Relaxed crystal structures

Er2Cu11Ga6 (R-3m), relaxed in r2SCAN:
{"group": "R-3m", "cell": {"a": 8.628, "c": 12.514}, "sites": [["Er", "6c", 0, 0, 0.34], ["Cu", "6c", 0, 0, 0.0983], ["Cu", "9d", 0.5, 0, 0.5], ["Cu", "18f", 0.2954, 0, 0], ["Ga", "18h", 0.162, 0.838, 0.1798]]}

Nd2Zn15Ge2 (R-3m), relaxed in r2SCAN:
{"group": "R-3m", "cell": {"a": 9.184, "c": 12.744}, "sites": [["Nd", "6c", 0, 0, 0.3331], ["Zn", "9d", 0.5, 0, 0.5], ["Zn", "18f", 0.3132, 0, 0], ["Zn", "18h", 0.1603, 0.8397, 0.4919], ["Ge", "6c", 0, 0, 0.0986]]}

Ce2Zn17 (R-3m), relaxed in r2SCAN:
{"group": "R-3m", "cell": {"a": 8.966, "c": 13.098}, "sites": [["Ce", "6c", 0, 0, 0.3368], ["Zn", "6c", 0, 0, 0.0991], ["Zn", "9d", 0.5, 0, 0.5], ["Zn", "18f", 0.2906, 0, 0], ["Zn", "18h", 0.1636, 0.8364, 0.4876]]}

Hf2Be17 (R-3m), relaxed in r2SCAN:
{"group": "R-3m", "cell": {"a": 7.466, "c": 10.897}, "sites": [["Hf", "6c", 0, 0, 0.3378], ["Be", "6c", 0, 0, 0.0969], ["Be", "9d", 0.5, 0, 0.5], ["Be", "18f", 0.2886, 0, 0], ["Be", "18h", 0.1656, 0.8344, 0.4906]]}
